Relaxed crystal structures

Cu2CdSnSe2S2 (C2), relaxed in r2SCAN:
{"group": "C2", "cell": {"a": 12.514, "b": 5.706, "c": 5.722, "beta": 116.73}, "sites": [["Cu", "4c", 0.2497, 0, 0.7203], ["Cd", "2a", 0, 0.992, 0], ["Sn", "2b", 0, 0.5105, 0.5], ["Se", "4c", 0.143, 0.2598, 0.8858], ["S", "4c", 0.1374, 0.7453, 0.3945]]}

Cu2SnSeS2 (Cmc21), relaxed in r2SCAN:
{"group": "Cmc2_1", "cell": {"a": 11.633, "b": 6.73, "c": 6.45}, "sites": [["Cu", "8b", 0.1802, 0.1549, 0], ["Sn", "4a", 0, 0.3101, 0.4665], ["Se", "4a", 0, 0.3096, 0.8744], ["S", "8b", 0.1775, 0.1559, 0.3555]]}

Cu2SnSeS2 (Cc), relaxed in r2SCAN:
{"group": "Cc", "cell": {"a": 6.751, "b": 11.699, "c": 6.771, "beta": 109.55}, "sites": [["Cu", "4a", 0.3371, 0.264, 0.6214], ["Cu", "4a", 0.378, 0.4188, 0.122], ["Sn", "4a", 0.3314, 0.0959, 0.0921], ["Se", "4a", -0.0116, 0.4054, 0.0016], ["S", "4a", 0.9516, 0.0834, 0.9788], ["S", "4a", 0.4806, 0.2614, 0.9794]]}

Cd3Se2S (Cc), relaxed in r2SCAN:
{"group": "Cc", "cell": {"a": 7.405, "b": 12.831, "c": 7.401, "beta": 109.43}, "sites": [["Cd", "4a", 0, 0.078, 0], ["Cd", "4a", 0.0027, 0.2438, 0.5123], ["Cd", "4a", 0.0159, 0.4164, 0.013], ["Se", "4a", 0.3805, 0.084, 0.1332], ["Se", "4a", 0.3817, 0.2522, 0.633], ["S", "4a", 0.3811, 0.4187, 0.1336]]}
